Relaxed crystal structures

Au4HgPbP4 (P21/m), relaxed in r2SCAN+rVV10:
{"group": "P2_1/m", "cell": {"a": 6.473, "b": 11.233, "c": 5.907, "beta": 106.16}, "sites": [["Au", "2a", 0, 0, 0], ["Au", "2b", 0.5, 0, 0], ["Au", "2e", 0.1065, 0.25, 0.4422], ["Au", "2e", 0.6173, 0.25, 0.4493], ["Pb", "2e", 0.2365, 0.25, 0.9573], ["Hg", "2e", 0.735, 0.25, 0.9558], ["P", "4f", 0.1005, 0.0437, 0.4028], ["P", "4f", 0.6006, 0.0436, 0.4035]]}

Au5Hg2P6 (C2/m), relaxed in r2SCAN+rVV10:
{"group": "C2/m", "cell": {"a": 11.365, "b": 3.245, "c": 15.107, "beta": 110.77}, "sites": [["Au", "2a", 0, 0, 0], ["Au", "4i", 0.3187, 0, 0.1978], ["Au", "4i", 0.1925, 0, 0.4078], ["Hg", "4i", 0.5734, 0, 0.1984], ["P", "4i", 0.2176, 0, 0.034], ["P", "4i", 0.366, 0, 0.3605], ["P", "4i", 0.9993, 0, 0.4259]]}

KBa4BiP2 (Cmcm), relaxed in r2SCAN+rVV10:
{"group": "Cmcm", "cell": {"a": 17.327, "b": 9.228, "c": 7.652}, "sites": [["K", "4c", 0, 0.2458, 0.25], ["Ba", "8e", 0.3357, 0, 0], ["Ba", "8g", 0.1495, 0.8759, 0.25], ["P", "8g", 0.197, 0.1973, 0.25], ["Bi", "4c", 0, 0.637, 0.25]]}

KBa4BiP2 (C2/c), no spin, relaxed in r2SCAN+rVV10:
{"group": "C2/c", "cell": {"a": 17.163, "b": 8.707, "c": 8.279, "beta": 91.49}, "sites": [["K", "4e", 0, 0.2461, 0.25], ["Ba", "8f", 0.1477, 0.3956, 0.6122], ["Ba", "8f", 0.164, 0.0489, 0.9983], ["Bi", "4e", 0, 0.8306, 0.25], ["P", "8f", 0.2065, 0.2965, 0.2663]]}

Ba5PbP2 (C2/c), no spin, relaxed in r2SCAN+rVV10:
{"group": "C2/c", "cell": {"a": 17.206, "b": 8.832, "c": 8.221, "beta": 90.73}, "sites": [["Ba", "4e", 0, 0.2345, 0.25], ["Ba", "8f", 0.1474, 0.3899, 0.6291], ["Ba", "8f", 0.1687, 0.047, 0.9878], ["Pb", "4e", 0, 0.8397, 0.25], ["P", "8f", 0.1964, 0.2919, 0.2696]]}

Ba5PbP2 (C2/c), relaxed in r2SCAN+rVV10:
{"group": "C2/c", "cell": {"a": 17.208, "b": 8.832, "c": 8.221, "beta": 90.73}, "sites": [["Ba", "4e", 0, 0.2344, 0.25], ["Ba", "8f", 0.1474, 0.3899, 0.6291], ["Ba", "8f", 0.1687, 0.047, 0.9878], ["Pb", "4e", 0, 0.8396, 0.25], ["P", "8f", 0.1964, 0.2919, 0.2696]]}
